Relaxed structures from a DFT study of the Σ41 (443)[1-10] symmetric tilt grain boundary in fcc Ir

They can include metastable forms and reference structures, such as a clean host or a free molecule. Learned potentials proposed many of the starting structures, and made any amorphous part.

One form of the boundary (Ir96), relaxed in r2SCAN:
96
Lattice="2.7188 0 0 0 17.4089 0 0 0 29.3297" pbc="T T T"
Ir 0 11.902 0.244
Ir 1.359 14.211 0.641
Ir 0 16.561 0.92
Ir 1.359 1.502 1.166
Ir 0 3.809 1.507
Ir 1.359 6.14 1.815
Ir 0 8.508 2.067
Ir 1.359 10.845 2.356
Ir 0 13.121 2.723
Ir 1.359 15.492 2.993
Ir 0 0.464 3.274
Ir 1.359 2.747 3.65
Ir 0 5.063 3.891
Ir 1.359 7.465 4.139
Ir 0 9.789 4.444
Ir 1.359 12.057 4.896
Ir 0 14.403 5.061
Ir 1.359 16.815 5.321
Ir 0 1.679 5.844
Ir 1.359 4.007 6.085
Ir 0 6.398 6.153
Ir 1.359 8.863 6.537
Ir 1.359 13.421 7.208
Ir 0 11.025 7.264
Ir 0 15.749 7.275
Ir 1.359 2.32 8.286
Ir 0 4.716 8.342
Ir 1.359 7.044 8.275
Ir 0 0.159 9.013
Ir 1.359 15.103 9.397
Ir 0 12.712 9.465
Ir 1.359 10.384 9.706
Ir 0 8.111 10.228
Ir 1.359 5.698 10.488
Ir 0 3.353 10.654
Ir 1.359 1.085 11.106
Ir 0 16.17 11.411
Ir 1.359 13.768 11.659
Ir 0 11.452 11.9
Ir 1.359 9.169 12.276
Ir 0 6.787 12.557
Ir 1.359 4.416 12.827
Ir 0 2.141 13.194
Ir 1.359 17.213 13.482
Ir 0 14.845 13.735
Ir 1.359 12.513 14.043
Ir 0 10.206 14.384
Ir 1.359 7.857 14.63
Ir 0 5.507 14.909
Ir 1.359 3.197 15.306
Ir 0 0.848 15.585
Ir 1.359 15.907 15.831
Ir 0 13.6 16.172
Ir 1.359 11.268 16.479
Ir 0 8.9 16.732
Ir 1.359 6.564 17.021
Ir 0 4.288 17.388
Ir 1.359 1.917 17.658
Ir 0 16.945 17.939
Ir 1.359 14.661 18.315
Ir 0 12.346 18.556
Ir 1.359 9.944 18.804
Ir 0 7.62 19.109
Ir 1.359 5.352 19.561
Ir 0 3.006 19.726
Ir 1.359 0.593 19.986
Ir 0 15.73 20.509
Ir 0 11.011 20.818
Ir 1.359 13.401 20.75
Ir 1.359 8.545 21.201
Ir 0 1.66 21.939
Ir 1.359 3.988 21.873
Ir 0 6.384 21.929
Ir 1.359 10.365 22.94
Ir 0 12.692 23.007
Ir 1.359 15.089 22.951
Ir 0 17.25 23.678
Ir 1.359 2.306 24.062
Ir 0 4.697 24.129
Ir 1.359 7.025 24.371
Ir 0 9.298 24.893
Ir 1.359 11.71 25.153
Ir 0 14.056 25.319
Ir 1.359 16.324 25.771
Ir 0 1.239 26.076
Ir 1.359 3.641 26.323
Ir 0 5.957 26.564
Ir 1.359 8.24 26.94
Ir 0 10.622 27.221
Ir 1.359 12.992 27.491
Ir 0 15.268 27.859
Ir 1.359 0.196 28.147
Ir 0 2.564 28.4
Ir 1.359 4.896 28.707
Ir 0 7.203 29.049
Ir 1.359 9.552 29.295

One form of the boundary (Ir90), relaxed in r2SCAN:
90
Lattice="2.7188 0 0 0 17.4089 0 0 0 27.4626" pbc="T T T"
Ir 0 17.115 0.143
Ir 1.359 1.984 0.483
Ir 0 4.352 0.851
Ir 1.359 6.72 1.219
Ir 0 8.998 1.559
Ir 1.359 11.348 1.775
Ir 0 13.723 2.011
Ir 1.359 16.053 2.271
Ir 0 0.935 2.593
Ir 1.359 3.256 2.903
Ir 0 5.618 3.247
Ir 1.359 7.9 3.819
Ir 0 10.325 3.889
Ir 1.359 12.715 4.06
Ir 0 14.968 4.424
Ir 1.359 17.281 4.692
Ir 0 2.191 5.005
Ir 1.359 4.488 5.26
Ir 0 8.814 6.116
Ir 1.359 11.131 6.054
Ir 1.359 6.619 6.509
Ir 1.359 13.895 6.557
Ir 0 16.211 6.822
Ir 1.359 1.11 7.096
Ir 0 3.475 7.351
Ir 0 12.179 8.083
Ir 1.359 9.814 8.338
Ir 0 7.506 8.612
Ir 1.359 5.19 8.877
Ir 1.359 15.323 8.924
Ir 0 0.109 9.318
Ir 1.359 2.426 9.379
Ir 1.359 13.193 10.174
Ir 0 10.895 10.429
Ir 1.359 8.576 10.741
Ir 0 6.264 11.009
Ir 1.359 4.01 11.374
Ir 0 1.62 11.545
Ir 1.359 16.604 11.615
Ir 0 14.322 12.186
Ir 1.359 11.96 12.531
Ir 0 9.639 12.84
Ir 1.359 7.349 13.163
Ir 0 5.018 13.423
Ir 1.359 2.644 13.659
Ir 0 0.294 13.875
Ir 1.359 15.425 14.214
Ir 0 13.057 14.582
Ir 1.359 10.689 14.951
Ir 0 8.411 15.29
Ir 1.359 6.061 15.506
Ir 0 3.686 15.742
Ir 1.359 1.355 16.002
Ir 0 16.474 16.325
Ir 1.359 14.153 16.634
Ir 0 11.791 16.979
Ir 0 7.084 17.62
Ir 1.359 9.509 17.55
Ir 1.359 4.694 17.791
Ir 0 2.441 18.156
Ir 1.359 0.128 18.424
Ir 0 15.218 18.736
Ir 1.359 12.921 18.991
Ir 1.359 6.278 19.786
Ir 0 8.595 19.847
Ir 1.359 10.79 20.241
Ir 1.359 3.514 20.288
Ir 0 1.198 20.553
Ir 1.359 16.299 20.827
Ir 0 13.934 21.082
Ir 0 5.23 21.814
Ir 1.359 7.595 22.069
Ir 0 9.902 22.343
Ir 1.359 12.219 22.608
Ir 1.359 2.086 22.656
Ir 0 17.3 23.049
Ir 1.359 14.983 23.111
Ir 1.359 4.216 23.905
Ir 0 6.513 24.16
Ir 1.359 8.833 24.472
Ir 0 11.145 24.741
Ir 1.359 13.398 25.105
Ir 1.359 0.805 25.346
Ir 0 15.789 25.276
Ir 0 3.087 25.918
Ir 1.359 5.449 26.262
Ir 0 7.77 26.572
Ir 1.359 10.06 26.894
Ir 0 12.391 27.154
Ir 1.359 14.765 27.39

One form of the boundary (Ir90), relaxed in r2SCAN:
90
Lattice="2.7188 0 0 0 17.4089 0 0 0 27.5411" pbc="T T T"
Ir 0 17.105 0.178
Ir 1.359 1.955 0.676
Ir 0 4.322 0.984
Ir 1.359 6.695 1.221
Ir 0 9.012 1.395
Ir 1.359 11.303 1.716
Ir 0 13.664 1.988
Ir 1.359 16.033 2.251
Ir 0 0.923 2.726
Ir 1.359 3.258 3.053
Ir 0 5.62 3.317
Ir 1.359 7.939 3.596
Ir 0 10.242 3.834
Ir 1.359 12.592 4.095
Ir 0 14.954 4.342
Ir 1.359 17.254 4.75
Ir 0 2.185 5.13
Ir 1.359 4.565 5.427
Ir 0 6.868 5.77
Ir 1.359 9.18 5.991
Ir 0 11.512 6.157
Ir 1.359 13.924 6.413
Ir 0 16.213 6.814
Ir 1.359 1.11 7.211
Ir 0 3.485 7.493
Ir 1.359 5.787 7.942
Ir 0 8.117 8.253
Ir 1.359 10.461 8.316
Ir 0 12.823 8.391
Ir 1.359 15.279 8.905
Ir 0 0.078 9.387
Ir 1.359 2.428 9.496
Ir 0 6.292 10.337
Ir 1.359 13.354 10.509
Ir 1.359 8.701 10.593
Ir 0 11.062 10.552
Ir 1.359 4.241 11.254
Ir 0 1.63 11.614
Ir 1.359 16.65 11.731
Ir 0 14.429 12.428
Ir 1.359 12.019 12.702
Ir 0 9.657 12.8
Ir 1.359 7.326 12.953
Ir 0 5.033 13.403
Ir 1.359 2.69 13.662
Ir 0 0.304 13.948
Ir 1.359 15.454 14.446
Ir 0 13.087 14.754
Ir 1.359 10.714 14.992
Ir 0 8.397 15.165
Ir 1.359 6.105 15.486
Ir 0 3.745 15.758
Ir 1.359 1.376 16.022
Ir 0 16.486 16.497
Ir 1.359 14.151 16.824
Ir 0 11.789 17.087
Ir 1.359 9.47 17.367
Ir 0 7.167 17.604
Ir 1.359 4.817 17.866
Ir 0 2.455 18.113
Ir 1.359 0.155 18.52
Ir 0 15.224 18.9
Ir 1.359 12.844 19.198
Ir 0 10.541 19.541
Ir 1.359 8.229 19.761
Ir 0 5.897 19.928
Ir 1.359 3.484 20.184
Ir 0 1.196 20.584
Ir 1.359 16.299 20.981
Ir 0 13.924 21.264
Ir 1.359 11.622 21.713
Ir 0 9.292 22.024
Ir 1.359 6.947 22.086
Ir 0 4.585 22.162
Ir 1.359 2.129 22.675
Ir 0 17.331 23.157
Ir 1.359 14.981 23.266
Ir 0 11.117 24.107
Ir 1.359 4.055 24.28
Ir 0 6.347 24.322
Ir 1.359 8.707 24.363
Ir 1.359 13.168 25.025
Ir 0 15.779 25.385
Ir 1.359 0.759 25.501
Ir 0 2.98 26.198
Ir 1.359 5.389 26.472
Ir 0 7.752 26.571
Ir 1.359 10.083 26.723
Ir 0 12.376 27.173
Ir 1.359 14.718 27.432

The cleaved cell (Ir90), relaxed in r2SCAN:
90
Lattice="2.7188 0 0 0 17.4089 0 0 0 40.4626" pbc="T T F"
Ir 1.359 10.756 6.887
Ir 0 8.497 7.191
Ir 1.359 6.176 7.579
Ir 1.359 14.049 7.809
Ir 0 16.358 7.939
Ir 1.359 1.246 8.006
Ir 0 3.667 8.183
Ir 0 12.048 8.809
Ir 1.359 9.697 9.221
Ir 0 7.388 9.582
Ir 1.359 5.14 9.964
Ir 1.359 15.411 9.981
Ir 1.359 2.532 10.243
Ir 0 0.233 10.27
Ir 1.359 13.118 10.945
Ir 0 10.857 11.26
Ir 1.359 8.555 11.618
Ir 0 6.279 12.017
Ir 1.359 4.026 12.348
Ir 0 1.705 12.45
Ir 1.359 16.688 12.508
Ir 0 14.348 12.975
Ir 1.359 11.989 13.348
Ir 0 9.658 13.699
Ir 1.359 7.377 14.12
Ir 0 5.043 14.395
Ir 1.359 2.664 14.611
Ir 0 0.334 14.779
Ir 1.359 15.444 15.039
Ir 0 13.091 15.406
Ir 1.359 10.736 15.785
Ir 0 8.469 16.21
Ir 1.359 6.096 16.457
Ir 0 3.708 16.694
Ir 1.359 1.374 16.935
Ir 0 16.483 17.188
Ir 1.359 14.172 17.481
Ir 0 11.819 17.819
Ir 0 7.129 18.546
Ir 1.359 9.549 18.462
Ir 1.359 4.712 18.731
Ir 0 2.453 19.088
Ir 1.359 0.124 19.318
Ir 0 15.216 19.608
Ir 1.359 12.924 19.842
Ir 1.359 6.31 20.7
Ir 0 8.628 20.766
Ir 1.359 10.822 21.144
Ir 1.359 3.509 21.222
Ir 0 1.186 21.461
Ir 1.359 16.285 21.713
Ir 0 13.923 21.954
Ir 0 5.243 22.715
Ir 1.359 7.61 22.982
Ir 0 9.92 23.252
Ir 1.359 12.231 23.508
Ir 1.359 2.067 23.57
Ir 0 17.274 23.944
Ir 1.359 14.962 24
Ir 1.359 4.213 24.799
Ir 0 6.516 25.062
Ir 1.359 8.844 25.38
Ir 0 11.163 25.633
Ir 1.359 13.409 26.022
Ir 1.359 0.792 26.211
Ir 0 15.782 26.187
Ir 0 3.081 26.82
Ir 1.359 5.453 27.157
Ir 0 7.78 27.468
Ir 1.359 10.087 27.781
Ir 0 12.403 28.08
Ir 1.359 14.761 28.322
Ir 0 17.118 28.513
Ir 1.359 2.003 28.877
Ir 0 4.352 29.217
Ir 1.359 6.691 29.572
Ir 0 9.027 29.872
Ir 1.359 11.358 30.167
Ir 0 13.704 30.414
Ir 1.359 16.054 30.646
Ir 0 0.927 30.943
Ir 1.359 3.268 31.257
Ir 0 5.671 31.684
Ir 1.359 7.997 31.925
Ir 0 10.315 32.225
Ir 1.359 12.665 32.484
Ir 0 14.988 32.72
Ir 1.359 17.302 33.023
Ir 0 2.179 33.308
Ir 1.359 4.414 33.576

The cleaved cell (Ir90), relaxed in r2SCAN:
90
Lattice="2.7188 0 0 0 17.4089 0 0 0 40.4626" pbc="T T F"
Ir 1.359 13.967 6.885
Ir 0 16.271 6.984
Ir 1.359 1.123 7.073
Ir 0 3.452 7.366
Ir 0 12.057 7.961
Ir 1.359 9.776 8.305
Ir 0 7.5 8.611
Ir 1.359 5.231 8.812
Ir 1.359 15.364 9.028
Ir 0 0.16 9.331
Ir 1.359 2.465 9.323
Ir 1.359 13.121 10.052
Ir 0 10.871 10.354
Ir 1.359 8.567 10.674
Ir 0 6.266 10.974
Ir 1.359 4.034 11.311
Ir 0 1.665 11.49
Ir 1.359 16.657 11.571
Ir 0 14.319 12.055
Ir 1.359 11.96 12.433
Ir 0 9.641 12.763
Ir 1.359 7.365 13.109
Ir 0 5.046 13.375
Ir 1.359 2.685 13.603
Ir 0 0.328 13.822
Ir 1.359 15.44 14.104
Ir 0 13.083 14.481
Ir 1.359 10.716 14.859
Ir 0 8.435 15.222
Ir 1.359 6.079 15.457
Ir 0 3.708 15.696
Ir 1.359 1.377 15.947
Ir 0 16.485 16.239
Ir 1.359 14.17 16.544
Ir 0 11.812 16.886
Ir 1.359 9.531 17.467
Ir 0 7.112 17.557
Ir 1.359 4.707 17.746
Ir 0 2.452 18.105
Ir 1.359 0.129 18.356
Ir 0 15.22 18.658
Ir 1.359 12.924 18.9
Ir 1.359 6.309 19.716
Ir 0 8.627 19.78
Ir 1.359 3.513 20.24
Ir 1.359 10.818 20.188
Ir 0 1.193 20.488
Ir 1.359 16.29 20.752
Ir 0 13.919 21.006
Ir 0 5.256 21.734
Ir 1.359 7.615 22
Ir 0 9.914 22.292
Ir 1.359 2.073 22.591
Ir 1.359 12.223 22.557
Ir 1.359 14.973 23.035
Ir 0 17.28 22.987
Ir 1.359 4.22 23.806
Ir 0 6.522 24.082
Ir 1.359 8.839 24.426
Ir 0 11.143 24.685
Ir 1.359 13.393 25.045
Ir 0 15.765 25.217
Ir 1.359 0.787 25.262
Ir 0 3.074 25.807
Ir 1.359 5.439 26.162
Ir 0 7.76 26.507
Ir 1.359 10.059 26.86
Ir 0 12.392 27.105
Ir 1.359 14.743 27.339
Ir 0 17.077 27.545
Ir 1.359 1.949 27.834
Ir 0 4.313 28.201
Ir 1.359 6.678 28.6
Ir 0 8.971 29.003
Ir 1.359 11.344 29.199
Ir 0 13.684 29.451
Ir 1.359 16.032 29.661
Ir 0 0.921 29.955
Ir 1.359 3.224 30.239
Ir 0 5.547 30.602
Ir 1.359 7.821 31.123
Ir 0 10.413 31.269
Ir 1.359 12.772 31.603
Ir 0 15.04 31.75
Ir 1.359 17.32 32.034
Ir 0 2.209 32.315
Ir 1.359 4.435 32.624
Ir 0 8.8 33.308
Ir 1.359 11.004 33.471
Ir 1.359 6.654 33.577
